Relaxed structures: Fm-3m CdF2(110) on P21/c Ca3WO6(010)

2 cells of CdF2(110) on 1 of Ca3WO6(010), with [001] along [100]; the film is strained by +4.8% and +2.5% in the plane and −4.0% along its normal. The learned potential PET-MAD placed the film on the substrate, for up to three pairs of terminations. DFT then relaxed up to 6 Å on each side of the interface, with the rest of the substrate held and the rest of the film rigid, and the same atoms of each slab alone.

The interface (21 Ca, 20 Cd, 40 F, 42 O and 7 W atoms), relaxed in r2SCAN+rVV10:
130
Lattice="5.5181 0 0 -0.049 7.967 0 0 0 51.2" pbc="T T F"
O 3.749 7.2 6.601
O 1.146 0.306 7.121
O 3.401 1.782 7.744
Ca -0.034 6.349 7.884
W 2.743 7.961 7.86
Ca 2.848 3.916 8.19
O 2.144 6.034 8.294
Ca 0.05 1.694 8.581
O 4.71 4.478 9.207
O 4.231 7.63 9.178
O 1.778 0.382 9.691
O 1.512 3.42 9.871
Ca 2.775 6.134 10.514
O 4.821 2.172 10.71
W 5.488 3.963 10.944
Ca 5.458 7.935 11.011
Ca 2.615 1.905 11.248
O 0.619 5.74 11.228
O 3.917 4.434 11.879
O 3.631 7.401 12.244
O 0.896 3.417 12.546
O 1.186 0.404 12.832
O 3.387 1.795 13.537
Ca 5.389 6.024 13.5
W 2.759 0 13.848
Ca 2.735 3.983 13.848
Ca 0.08 1.944 14.195
O 2.082 6.172 14.159
O 4.283 7.563 14.864
O 4.573 4.55 15.15
O 1.838 0.566 15.452
O 1.548 3.579 15.738
O 4.866 2.189 16.442
Ca 2.815 5.927 16.406
Ca 0 0 16.753
W -0.025 3.983 16.753
Ca 2.654 2.04 17.101
O 0.604 5.778 17.065
O 3.921 4.388 17.769
O 3.631 7.401 18.055
O 0.896 3.417 18.357
O 1.186 0.404 18.643
O 3.387 1.795 19.348
Ca 5.389 6.024 19.311
W 2.759 0 19.659
Ca 2.735 3.983 19.659
Ca 0.08 1.944 20.007
O 2.082 6.172 19.97
O 4.283 7.563 20.675
O 4.573 4.55 20.961
O 1.839 0.582 21.25
O 1.55 3.569 21.539
Ca 2.842 5.95 22.236
O 4.87 2.204 22.271
Ca 0.009 0.018 22.521
W -0.008 3.99 22.557
O 0.625 5.798 22.821
Ca 2.656 2.026 22.936
O 3.971 4.429 23.624
O 3.664 7.456 23.851
O 0.961 3.438 24.153
O 1.215 0.405 24.401
Ca 5.412 6.122 24.981
O 3.365 1.837 25.137
W 2.749 0 25.51
Ca 2.743 4.018 25.542
Ca 0.019 1.887 25.657
O 2.095 6.208 25.718
F 4.891 4.303 26.352
O 4.383 7.653 26.395
O 1.826 0.684 27.012
F 2.053 3.335 27.609
F 4.694 2.096 28.17
Cd 0.045 7.941 28.164
Cd 0.125 4.077 28.383
F 1.061 6.023 28.505
Cd 2.74 2.052 29.381
F 4.006 4.406 29.795
F 3.969 7.825 29.763
F 1.341 0.393 30.014
Cd 2.509 6.108 30.095
F 1.387 3.857 30.203
F 3.621 2.112 31.467
Cd 5.203 0.18 31.744
F 0.976 6.138 31.707
Cd 5.176 4.055 31.777
F 3.857 6.11 31.846
F 0.719 2.108 32.029
F 1.064 0.133 33.562
F 3.788 0.131 33.561
Cd 2.414 2.122 33.561
F 1.04 4.117 33.562
F 3.763 4.115 33.561
Cd 2.39 6.106 33.561
Cd 5.185 0.13 35.387
F 1.016 2.123 35.387
F 3.811 2.125 35.389
Cd 5.161 4.114 35.387
F 0.992 6.106 35.387
F 3.787 6.108 35.389
F 1.064 0.133 37.215
F 3.788 0.131 37.213
Cd 2.414 2.122 37.213
F 1.04 4.117 37.215
F 3.763 4.115 37.213
Cd 2.39 6.106 37.213
Cd 5.185 0.13 39.04
F 1.016 2.123 39.039
F 3.811 2.125 39.041
Cd 5.161 4.114 39.04
F 0.992 6.106 39.039
F 3.787 6.108 39.041
Cd 2.413 2.123 40.83
Cd 2.389 6.106 40.83
F 1.063 0.147 40.868
F 3.786 0.116 40.864
F 1.039 4.131 40.868
F 3.762 4.099 40.864
F 3.85 2.085 42.629
F 0.978 2.161 42.627
F 0.954 6.144 42.627
F 3.826 6.068 42.629
Cd 5.183 0.131 42.769
Cd 5.159 4.114 42.769
Cd 2.413 2.124 44.326
Cd 2.389 6.108 44.326
F 3.693 0.045 44.517
F 1.153 0.222 44.514
F 3.668 4.028 44.517
F 1.129 4.205 44.514

The strained slab of Fm-3m CdF2(110) alone (20 Cd and 40 F atoms), relaxed in r2SCAN+rVV10:
60
Lattice="5.5181 0 0 -0.049 7.967 0 0 0 30.24" pbc="T T F"
F 0.996 2.107 6.921
F 3.978 2.29 6.92
F 0.972 6.089 6.921
F 3.953 6.275 6.921
Cd 5.259 0.207 7.098
Cd 5.235 4.19 7.097
Cd 2.488 2.198 8.667
Cd 2.463 6.182 8.666
F 1.174 0.164 8.792
F 3.826 0.25 8.792
F 1.15 4.147 8.791
F 3.802 4.234 8.791
Cd 5.259 0.206 10.596
F 1.089 2.18 10.556
F 3.884 2.216 10.556
Cd 5.234 4.19 10.596
F 1.064 6.165 10.556
F 3.86 6.2 10.555
F 1.137 0.207 12.384
F 3.86 0.205 12.382
Cd 2.487 2.196 12.383
F 1.113 4.191 12.384
F 3.836 4.189 12.382
Cd 2.462 6.18 12.383
Cd 5.258 0.205 14.209
F 1.089 2.197 14.208
F 3.884 2.199 14.21
Cd 5.234 4.188 14.209
F 1.065 6.181 14.208
F 3.859 6.183 14.21
F 1.137 0.207 16.036
F 3.86 0.205 16.034
Cd 2.487 2.196 16.035
F 1.113 4.191 16.036
F 3.836 4.189 16.034
Cd 2.462 6.18 16.035
Cd 5.258 0.205 17.861
F 1.089 2.197 17.861
F 3.884 2.199 17.862
Cd 5.234 4.188 17.861
F 1.065 6.181 17.861
F 3.859 6.183 17.862
F 1.136 0.221 19.69
F 3.859 0.19 19.685
Cd 2.486 2.197 19.651
F 1.111 4.205 19.69
F 3.834 4.174 19.685
Cd 2.462 6.18 19.651
F 1.051 2.235 21.448
F 3.923 2.159 21.45
F 3.898 6.143 21.45
F 1.026 6.219 21.448
Cd 5.256 0.205 21.59
Cd 5.231 4.189 21.59
Cd 2.486 2.199 23.147
Cd 2.461 6.182 23.147
F 3.765 0.119 23.338
F 1.226 0.296 23.335
F 3.741 4.103 23.338
F 1.202 4.279 23.335

The interface (21 Ca, 20 Cd, 40 F, 42 O and 7 W atoms), relaxed in r2SCAN+rVV10:
130
Lattice="5.5181 0 0 -0.049 7.967 0 0 0 51.2" pbc="T T F"
O 0.606 3.938 6.716
O 1.23 0.203 6.803
O 3.312 1.771 7.253
Ca 2.671 3.963 7.393
Ca 0.148 5.954 7.439
Ca -0.004 2.08 7.704
W 2.682 0.155 7.902
O 2.414 6.21 7.881
O 4.418 7.691 8.428
O 4.513 4.571 8.992
O 1.937 0.573 9.483
O 1.608 3.686 9.509
O 4.903 2.21 10.133
Ca 2.814 5.79 10.228
Ca 5.451 0.039 10.523
W -0.005 3.988 10.48
O 0.58 5.817 10.798
Ca 2.705 2.197 10.949
O 3.951 4.345 11.588
O 3.631 7.401 11.827
O 0.896 3.417 12.129
O 1.186 0.404 12.415
O 3.387 1.795 13.12
Ca 5.389 6.024 13.083
W 2.759 0 13.431
Ca 2.735 3.983 13.431
O 2.082 6.172 13.742
Ca 0.08 1.944 13.779
O 4.283 7.563 14.447
O 4.573 4.55 14.733
O 1.838 0.566 15.035
O 1.548 3.579 15.321
O 4.866 2.189 16.026
Ca 2.815 5.927 15.989
Ca 0 0 16.337
W -0.025 3.983 16.337
O 0.604 5.778 16.648
Ca 2.654 2.04 16.684
O 3.921 4.388 17.352
O 3.631 7.401 17.639
O 0.896 3.417 17.941
O 1.186 0.404 18.227
O 3.387 1.795 18.931
Ca 5.389 6.024 18.895
W 2.759 0 19.242
Ca 2.735 3.983 19.242
Ca 0.08 1.944 19.59
O 2.082 6.172 19.553
O 4.283 7.563 20.258
O 4.573 4.55 20.544
O 1.822 0.567 20.85
O 1.524 3.678 21.11
Ca 2.755 5.769 21.694
O 4.928 2.147 21.8
W 5.474 3.99 22.226
Ca -0.002 7.941 22.198
Ca 2.729 2.185 22.299
O 0.574 5.745 22.612
O 3.801 4.252 23.066
O 3.481 7.371 23.182
O 0.853 3.285 23.728
O 1.008 0.297 24.46
O 3.254 1.729 24.537
W 2.748 7.885 24.728
Ca 2.664 3.953 25.032
O 2.265 6.203 25.409
Ca -0.009 6.068 25.494
Ca 5.424 2.087 25.655
O 4.106 7.906 26.046
O 4.61 4.135 26.093
F 1.85 2.813 26.846
F 0.161 6.371 27.773
Cd 3.768 3.933 27.989
F 4.946 1.834 28.057
Cd 3.877 7.755 28.156
F 2.908 5.876 28.725
F 2.378 0.327 29.648
F 2.447 3.553 29.727
Cd 0.841 1.998 29.816
F 5.229 4.042 29.779
Cd 0.933 5.972 29.783
F 5.168 7.909 30.014
Cd 3.606 0.018 31.639
F 4.91 2.027 31.609
Cd 3.627 3.977 31.613
F 4.953 5.914 31.646
F 2.249 5.973 31.575
F 2.207 1.937 31.713
Cd 0.832 1.97 33.447
F 2.181 3.962 33.447
F 4.976 3.964 33.448
Cd 0.807 5.953 33.447
F 2.156 7.946 33.447
F 4.951 7.948 33.448
F 2.229 1.972 35.274
F 4.952 1.97 35.273
Cd 3.579 3.961 35.273
F 2.204 5.956 35.274
F 4.928 5.954 35.273
Cd 3.554 7.945 35.273
Cd 0.832 1.97 37.099
F 2.181 3.962 37.099
F 4.976 3.964 37.101
Cd 0.807 5.953 37.099
F 2.156 7.946 37.099
F 4.951 7.948 37.101
F 2.229 1.972 38.927
F 4.952 1.97 38.925
Cd 3.579 3.961 38.925
F 2.204 5.956 38.927
F 4.928 5.954 38.925
Cd 3.554 7.945 38.925
Cd 0.831 1.97 40.716
F 2.179 3.947 40.75
Cd 0.806 5.954 40.716
F 2.155 7.931 40.75
F 4.974 3.978 40.754
F 4.95 7.962 40.754
F 2.268 1.932 42.514
F 4.914 2.009 42.513
F 2.243 5.916 42.514
F 4.89 5.992 42.513
Cd 3.576 3.962 42.655
Cd 3.552 7.945 42.655
Cd 0.831 1.972 44.211
Cd 0.806 5.955 44.211
F 5.089 0.069 44.4
F 2.086 3.876 44.403
F 5.065 4.053 44.4
F 2.061 7.859 44.403
